Relaxed structures from a DFT study of Al on Ga's site at the I2 stacking fault on (0001) in GaN (P63mc)

They can include metastable forms and reference structures, such as a clean host or a free molecule. Learned potentials proposed many of the starting structures, and made any amorphous part.

A guest at one site (AlGa119N120), relaxed in r2SCAN:
240
Lattice="9.551 -5.5143 0 0 11.0286 0 -1.5918 -0.9191 25.9299" pbc="T T T"
Ga 4.776 -2.757 -0.001
Ga 7.96 -2.758 -0.001
Ga 0 0 -0.001
Ga 3.184 -0.001 -0.002
Ga 6.367 0 -0.001
Ga 1.592 2.757 -0.002
Ga 4.776 2.757 -0.002
Ga 7.959 2.756 -0.001
Ga 0.001 5.514 -0.001
Ga 3.184 5.513 -0.001
Ga 6.367 5.514 -0.001
Ga 1.592 8.271 -0.001
N 3.184 -0.001 1.95
N 1.592 2.756 1.95
N 4.776 2.756 1.95
N 4.776 -2.757 1.952
N 7.96 -2.758 1.952
N 0.001 0 1.952
N 6.367 0 1.952
N 7.959 2.756 1.952
N 0.001 5.513 1.952
N 3.184 5.513 1.952
N 6.367 5.513 1.952
N 1.592 8.272 1.952
Ga 6.368 -3.677 2.592
Ga 1.593 -0.919 2.593
Ga 4.774 -0.919 2.593
Ga 7.959 -0.92 2.591
Ga 0.002 1.838 2.593
Ga 3.184 1.837 2.59
Ga 6.366 1.838 2.593
Ga 1.592 4.593 2.593
Ga 4.776 4.593 2.593
Ga 7.96 4.595 2.591
Ga 0 7.352 2.592
Ga 3.184 7.352 2.591
N 6.368 -3.677 4.544
N 1.595 -0.918 4.547
N 4.773 -0.918 4.547
N 7.96 -0.92 4.543
N 0.003 1.839 4.547
N 3.184 1.837 4.539
N 6.365 1.839 4.547
N 1.593 4.591 4.547
N 4.776 4.591 4.547
N 7.96 4.595 4.543
N 0 7.352 4.544
N 3.184 7.352 4.543
Ga 4.775 -2.757 5.184
Ga 7.961 -2.758 5.184
Ga 0 -0.001 5.184
Ga 3.184 0.004 5.192
Ga 6.368 -0.001 5.184
Ga 1.596 2.754 5.192
Ga 4.772 2.754 5.192
Ga 7.959 2.756 5.184
Ga 0.001 5.513 5.184
Ga 3.184 5.514 5.184
Ga 6.367 5.513 5.184
Ga 1.593 8.272 5.184
N 4.775 -2.752 7.135
N 7.965 -2.76 7.135
N -0.001 -0.001 7.134
N 6.369 -0.001 7.134
N 7.954 2.755 7.135
N 0.005 5.51 7.135
N 3.184 5.515 7.134
N 6.363 5.51 7.135
N 1.593 8.276 7.135
N 3.184 0.045 7.151
N 1.632 2.733 7.151
N 4.736 2.733 7.151
Ga 6.368 -3.677 7.774
Ga 1.597 -0.911 7.773
Ga 4.771 -0.911 7.774
Ga 7.96 -0.92 7.775
Ga 0.011 1.838 7.773
Al 3.184 1.837 7.769
Ga 6.358 1.838 7.774
Ga 1.597 4.586 7.773
Ga 4.771 4.586 7.773
Ga 7.959 4.594 7.775
Ga 0 7.352 7.774
Ga 3.184 7.352 7.775
N 6.368 -3.677 9.726
N 1.592 -0.919 9.725
N 4.776 -0.919 9.725
N 7.96 -0.92 9.726
N 0.001 1.837 9.725
N 3.184 1.837 9.671
N 6.367 1.837 9.725
N 1.593 4.594 9.725
N 4.775 4.594 9.725
N 7.959 4.594 9.726
N 0 7.352 9.726
N 3.184 7.353 9.726
Ga 4.776 -2.756 10.364
Ga 7.961 -2.759 10.364
Ga 0 -0.001 10.364
Ga 3.184 0.008 10.354
Ga 6.368 -0.001 10.364
Ga 1.6 2.752 10.354
Ga 4.768 2.752 10.354
Ga 7.958 2.756 10.364
Ga 0.002 5.513 10.364
Ga 3.184 5.514 10.364
Ga 6.366 5.513 10.364
Ga 1.592 8.272 10.364
N 4.776 -2.757 12.318
N 7.96 -2.759 12.318
N 0 -0.001 12.318
N 3.184 0.003 12.31
N 6.368 -0.001 12.318
N 1.595 2.755 12.31
N 4.773 2.755 12.31
N 7.959 2.756 12.318
N 0.001 5.513 12.318
N 3.184 5.514 12.318
N 6.367 5.513 12.318
N 1.592 8.272 12.318
Ga 7.959 -4.597 12.96
Ga 3.184 -1.836 12.956
Ga 6.368 -1.839 12.96
Ga 1.592 0.918 12.957
Ga 4.776 0.919 12.957
Ga 7.96 0.918 12.96
Ga 0.003 3.674 12.956
Ga 3.184 3.675 12.957
Ga 6.365 3.674 12.956
Ga 1.592 6.434 12.96
Ga 4.776 6.434 12.96
Ga -0.001 9.19 12.96
N 7.959 -4.596 14.913
N 3.184 -1.837 14.911
N 6.368 -1.839 14.913
N 1.592 0.919 14.911
N 4.775 0.919 14.911
N 7.96 0.918 14.913
N 0.001 3.675 14.911
N 3.184 3.675 14.911
N 6.366 3.675 14.911
N 1.592 6.433 14.913
N 4.776 6.433 14.913
N 0 9.19 14.913
Ga 6.367 -3.677 15.557
Ga 1.592 -0.919 15.556
Ga 4.776 -0.919 15.556
Ga 7.96 -0.92 15.556
Ga 0 1.837 15.556
Ga 3.184 1.837 15.555
Ga 6.367 1.837 15.556
Ga 1.592 4.595 15.556
Ga 4.775 4.595 15.556
Ga 7.958 4.594 15.556
Ga 0 7.352 15.557
Ga 3.184 7.353 15.556
N 6.367 -3.677 17.509
N 1.592 -0.92 17.508
N 4.776 -0.92 17.508
N 7.96 -0.92 17.508
N 0 1.837 17.508
N 3.184 1.837 17.508
N 6.367 1.837 17.508
N 1.592 4.595 17.508
N 4.776 4.595 17.508
N 7.959 4.594 17.508
N 0 7.352 17.509
N 3.184 7.352 17.508
Ga 7.959 -4.596 18.149
Ga 3.184 -1.838 18.149
Ga 6.368 -1.839 18.149
Ga 1.592 0.918 18.149
Ga 4.776 0.918 18.149
Ga 7.959 0.918 18.149
Ga 0 3.675 18.149
Ga 3.184 3.675 18.149
Ga 6.367 3.675 18.149
Ga 1.592 6.433 18.149
Ga 4.775 6.433 18.149
Ga 0 9.19 18.149
N 7.959 -4.596 20.101
N 3.184 -1.839 20.101
N 6.368 -1.839 20.101
N 1.592 0.918 20.101
N 4.776 0.918 20.101
N 7.959 0.918 20.101
N 0 3.676 20.101
N 3.184 3.676 20.101
N 6.367 3.675 20.101
N 1.592 6.433 20.101
N 4.776 6.433 20.101
N 0 9.19 20.101
Ga 6.367 -3.677 20.742
Ga 1.592 -0.92 20.742
Ga 4.776 -0.92 20.742
Ga 7.959 -0.92 20.742
Ga 0 1.837 20.742
Ga 3.184 1.837 20.742
Ga 6.368 1.837 20.742
Ga 1.592 4.595 20.742
Ga 4.776 4.595 20.742
Ga 7.959 4.595 20.742
Ga 0 7.352 20.742
Ga 3.184 7.352 20.742
N 6.367 -3.677 22.695
N 1.592 -0.92 22.694
N 4.776 -0.92 22.694
N 7.959 -0.92 22.695
N 0 1.837 22.694
N 3.184 1.837 22.694
N 6.368 1.838 22.695
N 1.592 4.595 22.694
N 4.776 4.595 22.695
N 7.959 4.595 22.694
N 0 7.352 22.695
N 3.184 7.352 22.695
Ga 7.959 -4.596 23.335
Ga 3.184 -1.839 23.335
Ga 6.368 -1.839 23.336
Ga 1.592 0.918 23.335
Ga 4.776 0.918 23.335
Ga 7.959 0.918 23.336
Ga 0 3.676 23.335
Ga 3.184 3.676 23.335
Ga 6.368 3.676 23.336
Ga 1.592 6.433 23.336
Ga 4.776 6.433 23.336
Ga 0 9.19 23.335
N 7.959 -4.596 25.288
N 3.184 -1.839 25.288
N 6.368 -1.839 25.288
N 1.592 0.918 25.287
N 4.776 0.918 25.288
N 7.959 0.918 25.288
N 0 3.676 25.288
N 3.184 3.676 25.288
N 6.368 3.676 25.288
N 1.592 6.433 25.288
N 4.776 6.433 25.288
N 0 9.19 25.288

A guest at one site (AlGa119N120), relaxed in r2SCAN:
240
Lattice="9.551 -5.5143 0 0 11.0286 0 -1.5918 -0.9191 25.9299" pbc="T T T"
N 4.775 -2.757 1.947
N 7.959 -2.757 1.947
N -0.001 0 1.947
N 3.183 0.004 1.94
N 6.367 0 1.947
N 1.594 2.756 1.94
N 4.772 2.756 1.94
N 7.958 2.757 1.947
N 0 5.514 1.947
N 3.183 5.515 1.947
N 6.367 5.514 1.947
N 1.591 8.272 1.947
Ga 6.367 -3.676 2.587
Ga 1.593 -0.918 2.585
Ga 4.774 -0.918 2.585
Ga 7.959 -0.919 2.587
Ga 0.001 1.839 2.585
Ga 3.183 1.838 2.588
Ga 6.365 1.839 2.585
Ga 1.592 4.594 2.585
Ga 4.775 4.594 2.585
Ga 7.959 4.595 2.587
Ga 0 7.353 2.587
Ga 3.183 7.353 2.587
N 6.367 -3.676 4.54
N 1.592 -0.918 4.538
N 4.774 -0.918 4.538
N 7.959 -0.919 4.539
N 0 1.839 4.538
N 3.183 1.838 4.539
N 6.366 1.839 4.538
N 1.591 4.595 4.538
N 4.775 4.595 4.538
N 7.959 4.596 4.54
N 0 7.353 4.54
N 3.183 7.352 4.539
Ga 4.775 -2.757 5.18
Ga 7.959 -2.757 5.18
Ga 0 0.001 5.179
Ga 3.183 0 5.18
Ga 6.366 0.001 5.179
Ga 1.591 2.757 5.18
Ga 4.775 2.757 5.18
Ga 7.958 2.757 5.18
Ga 0 5.514 5.18
Ga 3.183 5.514 5.179
Ga 6.367 5.514 5.18
Ga 1.591 8.272 5.18
N 4.775 -2.757 7.132
N 7.959 -2.757 7.132
N 0 0 7.132
N 3.183 0 7.132
N 6.367 0 7.132
N 1.591 2.757 7.132
N 4.775 2.757 7.132
N 7.959 2.757 7.132
N 0 5.514 7.132
N 3.183 5.514 7.132
N 6.367 5.514 7.132
N 1.591 8.272 7.132
Ga 6.367 -3.676 7.773
Ga 1.591 -0.919 7.773
Ga 4.775 -0.919 7.773
Ga 7.959 -0.919 7.773
Ga 0 1.838 7.773
Ga 3.183 1.838 7.773
Ga 6.367 1.838 7.773
Ga 1.591 4.596 7.773
Ga 4.775 4.595 7.773
Ga 7.959 4.595 7.773
Ga 0 7.353 7.773
Ga 3.183 7.353 7.773
N 6.367 -3.676 9.725
N 1.591 -0.919 9.726
N 4.775 -0.919 9.726
N 7.959 -0.919 9.725
N 0 1.838 9.726
N 3.183 1.838 9.726
N 6.367 1.838 9.726
N 1.591 4.596 9.726
N 4.775 4.595 9.726
N 7.959 4.595 9.725
N 0 7.353 9.725
N 3.183 7.353 9.725
Ga 4.775 -2.757 10.365
Ga 7.959 -2.757 10.365
Ga -0.001 0 10.365
Ga 3.183 0 10.365
Ga 6.367 0 10.365
Ga 1.591 2.757 10.365
Ga 4.775 2.757 10.365
Ga 7.959 2.757 10.365
Ga 0 5.515 10.365
Ga 3.183 5.515 10.365
Ga 6.367 5.514 10.365
Ga 1.591 8.272 10.365
N 4.775 -2.757 12.32
N 7.959 -2.757 12.32
N -0.001 0 12.319
N 3.183 0 12.319
N 6.367 0 12.32
N 1.591 2.757 12.319
N 4.775 2.757 12.32
N 7.959 2.757 12.32
N 0 5.515 12.32
N 3.183 5.515 12.32
N 6.367 5.514 12.32
N 1.591 8.272 12.32
Ga 7.959 -4.595 12.961
Ga 3.183 -1.838 12.961
Ga 6.367 -1.838 12.962
Ga 1.591 0.919 12.961
Ga 4.775 0.919 12.961
Ga 7.959 0.919 12.962
Ga 0 3.676 12.961
Ga 3.183 3.676 12.961
Ga 6.367 3.676 12.962
Ga 1.591 6.434 12.962
Ga 4.775 6.434 12.962
Ga -0.001 9.191 12.961
N 7.959 -4.595 14.915
N 3.183 -1.838 14.915
N 6.367 -1.838 14.916
N 1.591 0.919 14.915
N 4.775 0.919 14.915
N 7.959 0.919 14.916
N 0 3.676 14.915
N 3.183 3.676 14.915
N 6.367 3.676 14.916
N 1.591 6.433 14.916
N 4.775 6.434 14.916
N -0.001 9.191 14.915
Ga 6.367 -3.676 15.559
Ga 1.591 -0.919 15.558
Ga 4.775 -0.919 15.56
Ga 7.959 -0.919 15.559
Ga -0.001 1.838 15.558
Ga 3.183 1.838 15.558
Ga 6.367 1.838 15.559
Ga 1.591 4.595 15.56
Ga 4.775 4.595 15.559
Ga 7.959 4.596 15.56
Ga -0.001 7.353 15.559
Ga 3.183 7.353 15.559
N 6.367 -3.677 17.512
N 1.591 -0.919 17.51
N 4.774 -0.919 17.512
N 7.959 -0.919 17.512
N 0 1.838 17.51
N 3.183 1.838 17.51
N 6.366 1.838 17.512
N 1.591 4.595 17.512
N 4.774 4.595 17.512
N 7.959 4.596 17.512
N -0.001 7.353 17.512
N 3.183 7.353 17.512
Ga 7.96 -4.594 18.153
Ga 3.182 -1.837 18.153
Ga 6.367 -1.838 18.151
Ga 1.591 0.919 18.15
Ga 4.773 0.92 18.153
Ga 7.959 0.919 18.152
Ga 0 3.675 18.153
Ga 3.183 3.675 18.153
Ga 6.367 3.676 18.151
Ga 1.591 6.433 18.151
Ga 4.775 6.433 18.152
Ga 0.001 9.192 18.153
N 7.962 -4.594 20.107
N 3.181 -1.836 20.107
N 6.367 -1.838 20.103
N 1.591 0.919 20.099
N 4.772 0.921 20.106
N 7.959 0.919 20.104
N 0 3.673 20.107
N 3.183 3.673 20.106
N 6.367 3.676 20.103
N 1.591 6.433 20.103
N 4.775 6.434 20.104
N 0.002 9.193 20.107
Ga 6.368 -3.676 20.744
Ga 4.775 -0.919 20.743
Ga 7.959 -0.92 20.744
Ga 6.366 1.838 20.744
Ga 1.591 4.596 20.744
Ga 4.774 4.595 20.744
Ga 7.958 4.595 20.743
Ga 0 7.353 20.744
Ga 3.183 7.353 20.744
Ga 1.591 -0.914 20.752
Ga 0.004 1.836 20.752
Ga 3.179 1.836 20.752
N 6.372 -3.678 22.695
N 1.591 -0.873 22.711
N 4.776 -0.919 22.694
N 7.963 -0.923 22.695
N 0.039 1.815 22.711
N 3.143 1.815 22.711
N 6.361 1.836 22.695
N 1.591 4.597 22.694
N 4.771 4.592 22.695
N 7.958 4.595 22.694
N 0.001 7.358 22.695
N 3.182 7.358 22.695
Ga 7.969 -4.595 23.333
Ga 3.178 -1.829 23.333
Ga 6.367 -1.838 23.335
Al 1.591 0.919 23.329
Ga 4.765 0.92 23.333
Ga 7.959 0.919 23.334
Ga 0.004 3.668 23.333
Ga 3.178 3.668 23.333
Ga 6.366 3.676 23.335
Ga 1.591 6.434 23.335
Ga 4.775 6.434 23.334
Ga 0.005 9.199 23.333
N 1.591 0.919 25.232
N 7.959 -4.595 25.285
N 3.183 -1.837 25.285
N 6.367 -1.838 25.286
N 4.774 0.919 25.285
N 7.959 0.919 25.285
N 0 3.676 25.285
N 3.183 3.676 25.285
N 6.366 3.676 25.286
N 1.591 6.434 25.286
N 4.775 6.434 25.285
N 0 9.191 25.285
Ga 7.958 -6.433 25.925
Ga 3.183 -3.675 25.925
Ga 6.368 -3.677 25.925
Ga 1.591 -0.91 25.916
Ga 4.776 -0.919 25.925
Ga 0.007 1.834 25.916
Ga 3.176 1.834 25.916
Ga 6.366 1.838 25.925
Ga -1.591 4.595 25.925
Ga 1.591 4.596 25.925
Ga 4.774 4.595 25.925
Ga 0 7.354 25.925

A guest at one site (AlGa119N120), relaxed in r2SCAN:
240
Lattice="9.551 -5.5143 0 0 11.0286 0 -1.5918 -0.9191 25.9299" pbc="T T T"
N 4.775 -2.757 1.948
N 7.96 -2.758 1.947
N 0 0 1.894
N 3.183 0 1.947
N 6.368 0 1.948
N 1.592 2.757 1.947
N 4.776 2.758 1.948
N 7.96 2.758 1.947
N 0 5.514 1.948
N 3.184 5.514 1.948
N 6.368 5.515 1.947
N 1.591 8.272 1.947
Ga 6.367 -3.676 2.587
Ga 1.585 -0.915 2.578
Ga 4.775 -0.918 2.587
Ga 7.959 -0.92 2.587
Ga 0 1.83 2.578
Ga 3.184 1.839 2.587
Ga 6.369 1.839 2.587
Ga 1.592 4.594 2.587
Ga 4.777 4.596 2.587
Ga 7.967 4.6 2.578
Ga 0 7.352 2.587
Ga 3.183 7.353 2.587
N 6.367 -3.676 4.539
N 1.589 -0.917 4.532
N 4.775 -0.919 4.539
N 7.959 -0.919 4.539
N 0 1.835 4.532
N 3.184 1.838 4.539
N 6.368 1.839 4.539
N 1.592 4.595 4.539
N 4.776 4.596 4.539
N 7.962 4.597 4.532
N 0 7.352 4.539
N 3.184 7.353 4.539
Ga 4.776 -2.757 5.179
Ga 7.961 -2.758 5.177
Ga 0 0 5.18
Ga 3.182 0 5.177
Ga 6.368 0 5.18
Ga 1.591 2.756 5.177
Ga 4.776 2.757 5.179
Ga 7.96 2.759 5.177
Ga 0 5.514 5.179
Ga 3.184 5.514 5.18
Ga 6.369 5.514 5.177
Ga 1.591 8.273 5.177
N 4.776 -2.757 7.132
N 7.96 -2.757 7.13
N 0 0 7.131
N 3.183 0 7.13
N 6.368 0 7.132
N 1.591 2.757 7.13
N 4.775 2.757 7.132
N 7.959 2.758 7.13
N 0 5.515 7.132
N 3.184 5.514 7.132
N 6.368 5.514 7.13
N 1.592 8.272 7.13
Ga 6.368 -3.676 7.771
Ga 1.592 -0.919 7.772
Ga 4.775 -0.919 7.772
Ga 7.959 -0.919 7.772
Ga 0 1.838 7.772
Ga 3.183 1.838 7.771
Ga 6.368 1.838 7.772
Ga 1.592 4.595 7.772
Ga 4.776 4.596 7.772
Ga 7.959 4.595 7.772
Ga 0 7.353 7.771
Ga 3.184 7.353 7.772
N 6.368 -3.676 9.724
N 1.592 -0.919 9.725
N 4.776 -0.919 9.724
N 7.959 -0.919 9.724
N 0 1.838 9.725
N 3.184 1.838 9.724
N 6.368 1.838 9.724
N 1.592 4.595 9.724
N 4.776 4.596 9.724
N 7.959 4.595 9.725
N 0 7.353 9.724
N 3.184 7.353 9.724
Ga 4.776 -2.757 10.363
Ga 7.959 -2.757 10.364
Ga 0 0 10.364
Ga 3.184 0 10.364
Ga 6.368 0 10.363
Ga 1.592 2.757 10.364
Ga 4.776 2.757 10.363
Ga 7.959 2.757 10.364
Ga 0 5.514 10.363
Ga 3.184 5.514 10.363
Ga 6.368 5.515 10.364
Ga 1.592 8.272 10.364
N 4.776 -2.757 12.318
N 7.959 -2.757 12.318
N 0 0 12.319
N 3.184 0 12.318
N 6.367 0 12.318
N 1.592 2.757 12.318
N 4.776 2.757 12.318
N 7.959 2.757 12.318
N 0 5.514 12.318
N 3.184 5.514 12.318
N 6.368 5.514 12.318
N 1.592 8.272 12.318
Ga 7.959 -4.595 12.96
Ga 3.184 -1.838 12.96
Ga 6.367 -1.838 12.96
Ga 1.592 0.919 12.96
Ga 4.776 0.919 12.96
Ga 7.959 0.919 12.96
Ga 0 3.676 12.96
Ga 3.184 3.676 12.96
Ga 6.367 3.676 12.96
Ga 1.592 6.433 12.96
Ga 4.776 6.434 12.96
Ga 0 9.191 12.96
N 7.959 -4.595 14.914
N 3.184 -1.838 14.915
N 6.367 -1.838 14.915
N 1.592 0.919 14.914
N 4.776 0.919 14.915
N 7.959 0.919 14.914
N 0 3.676 14.915
N 3.184 3.676 14.915
N 6.367 3.676 14.914
N 1.592 6.433 14.915
N 4.776 6.434 14.914
N 0 9.191 14.914
Ga 6.367 -3.676 15.558
Ga 1.592 -0.919 15.558
Ga 4.776 -0.919 15.558
Ga 7.959 -0.919 15.558
Ga 0 1.838 15.558
Ga 3.184 1.838 15.558
Ga 6.368 1.838 15.558
Ga 1.592 4.595 15.558
Ga 4.776 4.595 15.558
Ga 7.959 4.595 15.558
Ga 0 7.352 15.558
Ga 3.184 7.352 15.558
N 6.367 -3.676 17.51
N 1.592 -0.919 17.51
N 4.776 -0.919 17.51
N 7.959 -0.919 17.511
N 0 1.838 17.51
N 3.184 1.838 17.511
N 6.368 1.838 17.51
N 1.592 4.595 17.51
N 4.776 4.595 17.51
N 7.959 4.595 17.51
N 0 7.352 17.51
N 3.184 7.352 17.511
Ga 7.959 -4.595 18.15
Ga 3.184 -1.838 18.151
Ga 6.367 -1.838 18.151
Ga 1.592 0.919 18.151
Ga 4.776 0.919 18.151
Ga 7.959 0.919 18.151
Ga 0 3.676 18.151
Ga 3.184 3.677 18.151
Ga 6.367 3.676 18.15
Ga 1.592 6.434 18.151
Ga 4.776 6.433 18.151
Ga 0 9.191 18.15
N 7.959 -4.595 20.102
N 3.183 -1.838 20.104
N 6.367 -1.839 20.104
N 1.591 0.919 20.104
N 4.776 0.919 20.104
N 7.959 0.92 20.104
N 0 3.676 20.104
N 3.184 3.677 20.104
N 6.368 3.676 20.102
N 1.591 6.434 20.104
N 4.776 6.433 20.104
N 0 9.191 20.102
Ga 6.369 -3.677 20.745
Ga 1.59 -0.92 20.745
Ga 4.776 -0.919 20.744
Ga 7.959 -0.919 20.743
Ga -0.001 1.837 20.745
Ga 3.184 1.838 20.743
Ga 6.368 1.84 20.745
Ga 1.592 4.595 20.744
Ga 4.777 4.595 20.745
Ga 7.959 4.595 20.742
Ga 0 7.354 20.745
Ga 3.184 7.352 20.743
N 6.37 -3.678 22.699
N 1.589 -0.92 22.699
N 4.776 -0.919 22.696
N 7.959 -0.919 22.695
N -0.002 1.836 22.699
N 3.184 1.838 22.695
N 6.368 1.841 22.699
N 1.592 4.595 22.696
N 4.779 4.594 22.699
N 7.959 4.595 22.691
N 0 7.356 22.699
N 3.184 7.352 22.695
Ga 7.959 -4.6 23.344
Ga 3.183 -1.838 23.336
Ga 6.368 -1.839 23.336
Ga 1.592 0.919 23.336
Ga 4.776 0.92 23.336
Ga 7.959 0.919 23.336
Ga 0 3.675 23.336
Ga 3.185 3.676 23.336
Ga 6.372 3.679 23.344
Ga 1.591 6.434 23.336
Ga 4.775 6.434 23.336
Ga -0.004 9.193 23.344
N 7.959 -4.641 25.303
N 3.178 -1.836 25.287
N 6.369 -1.844 25.287
N 1.593 0.92 25.286
N 4.78 0.923 25.287
N 7.959 0.918 25.286
N -0.001 3.671 25.287
N 3.189 3.678 25.287
N 6.407 3.699 25.303
N 1.588 6.437 25.287
N 4.775 6.434 25.286
N -0.04 9.214 25.303
Ga 3.183 -3.676 25.927
Ga 6.373 -3.685 25.925
Al -1.592 -0.919 25.921
Ga 1.582 -0.919 25.925
Ga 4.776 -0.919 25.926
Ga -0.005 1.83 25.925
Ga 3.185 1.839 25.927
Ga 6.372 1.847 25.925
Ga -1.592 4.595 25.927
Ga 1.592 4.595 25.926
Ga 4.786 4.595 25.925
Ga -0.005 7.361 25.925
